Relaxed structures from a DFT study of HF adsorbed on a free sheet of graphene

They can include metastable forms and reference structures, such as a clean host or a free molecule. Learned potentials proposed many of the starting structures, and made any amorphous part.

A slab (C50FH), relaxed in r2SCAN+rVV10 with the first atom held:
52
Lattice="12.2736 0 0 -6.1368 10.6293 0 0 0 17" pbc="T T F"
C 0 0 5.001
C 2.456 0 5.005
C 4.91 0 5.006
C 7.364 0 5.006
C 9.817 0 5.003
C 0 1.42 5.001
C 2.455 1.417 5.005
C 4.91 1.417 5.007
C 7.364 1.417 5.006
C 9.818 1.417 5.004
C -1.228 2.127 5.003
C 1.228 2.127 5.003
C 3.682 2.126 5.006
C 6.137 2.126 5.007
C 8.591 2.126 5.006
C -1.228 3.544 5.005
C 1.228 3.544 5.005
C 3.682 3.543 5.006
C 6.137 3.543 5.007
C 8.592 3.543 5.006
C -2.455 4.252 5.006
C 0 4.252 5.005
C 2.455 4.252 5.006
C 4.909 4.252 5.006
C 7.364 4.252 5.007
C -2.455 5.669 5.006
C 0 5.669 5.006
C 2.455 5.669 5.006
C 4.909 5.669 5.006
C 7.364 5.669 5.007
C -3.682 6.377 5.007
C -1.227 6.378 5.006
C 1.227 6.378 5.006
C 3.682 6.377 5.006
C 6.137 6.377 5.006
C -3.682 7.794 5.006
C -1.227 7.795 5.007
C 1.227 7.795 5.006
C 3.681 7.794 5.005
C 6.137 7.794 5.005
C -4.909 8.502 5.005
C -2.455 8.503 5.006
C 0 8.504 5.006
C 2.454 8.503 5.005
C 4.909 8.502 5.004
C -4.907 9.919 5.003
C -2.454 9.92 5.006
C 0 9.921 5.006
C 2.454 9.92 5.005
C 4.907 9.919 5.001
H 12.189 0.09 7.174
F 12.139 0.135 8.099

A slab (C50FH), relaxed in r2SCAN+rVV10 with the first atom held:
52
Lattice="12.2736 0 0 -6.1368 10.6293 0 0 0 17" pbc="T T F"
C 0 0 5.001
C 9.814 0 5.012
C -0.002 1.417 5.011
C 2.453 1.416 5.021
C 4.907 1.416 5.029
C 7.362 1.416 5.028
C 9.816 1.417 5.018
C 1.226 2.125 5.019
C 3.68 2.124 5.027
C 6.134 2.124 5.03
C 8.589 2.125 5.026
C 11.044 2.125 5.017
C -1.23 3.542 5.025
C 1.225 3.542 5.025
C 3.68 3.542 5.029
C 6.135 3.542 5.031
C 8.589 3.542 5.029
C -0.002 4.25 5.027
C 2.452 4.25 5.029
C 4.907 4.25 5.03
C 7.362 4.25 5.03
C 9.816 4.25 5.029
C -2.457 5.667 5.03
C -0.002 5.667 5.031
C 2.452 5.667 5.029
C 4.907 5.667 5.027
C 7.362 5.667 5.028
C -1.23 6.376 5.031
C 1.225 6.376 5.03
C 3.679 6.375 5.025
C 6.135 6.375 5.024
C 8.589 6.376 5.028
C -3.684 7.793 5.024
C -1.23 7.793 5.03
C 1.225 7.793 5.029
C 3.679 7.792 5.019
C 6.135 7.792 5.015
C -2.457 8.502 5.027
C -0.002 8.502 5.03
C 2.452 8.502 5.022
C 4.907 8.499 5.01
C 7.362 8.502 5.015
C -4.91 9.919 5.01
C -2.457 9.919 5.025
C -0.003 9.919 5.029
C 2.451 9.919 5.02
C 4.907 9.919 5.004
C -3.684 10.628 5.018
C -1.23 10.628 5.029
C 1.224 10.628 5.027
H 4.894 9.765 7.18
F 4.891 9.703 8.104

A slab (C50FH), relaxed in r2SCAN+rVV10 with the first atom held:
52
Lattice="12.2736 0 0 -6.1368 10.6293 0 0 0 17" pbc="T T F"
C 0 0 5.001
C 4.91 0 4.997
C 7.365 0 5.001
C 9.819 0 5.003
C -0.001 1.417 5
C 2.455 1.417 4.992
C 4.911 1.417 4.996
C 7.365 1.417 5.001
C 9.819 1.417 5.003
C -1.228 2.126 5.001
C 1.225 2.127 4.995
C 3.685 2.127 4.994
C 6.138 2.126 4.999
C 8.592 2.126 5.002
C -1.227 3.543 5.001
C 1.227 3.544 4.997
C 3.683 3.545 4.997
C 6.137 3.543 5
C 8.592 3.543 5.001
C -2.455 4.252 5.001
C 0 4.252 5
C 2.455 4.252 4.997
C 4.91 4.252 4.999
C 7.365 4.252 5.001
C -2.454 5.669 5.001
C 0 5.669 5.001
C 2.455 5.669 5
C 4.91 5.669 5.001
C 7.365 5.669 5.001
C -3.682 6.378 5.001
C -1.227 6.378 5.001
C 1.228 6.378 5.001
C 3.682 6.378 5.001
C 6.137 6.378 5.002
C -3.682 7.795 5
C -1.227 7.795 5
C 1.228 7.795 5.001
C 3.683 7.795 5.002
C 6.137 7.795 5.002
C -4.909 8.503 5.001
C -2.454 8.503 5
C 0 8.504 5.001
C 2.455 8.504 5.002
C 4.91 8.504 5.003
C -4.91 9.92 4.999
C -2.453 9.92 4.997
C 0.001 9.921 5
C 2.455 9.921 5.003
C 4.91 9.921 5.003
C -3.682 10.627 4.994
H 2.485 1.358 7.165
F 2.502 1.323 8.091
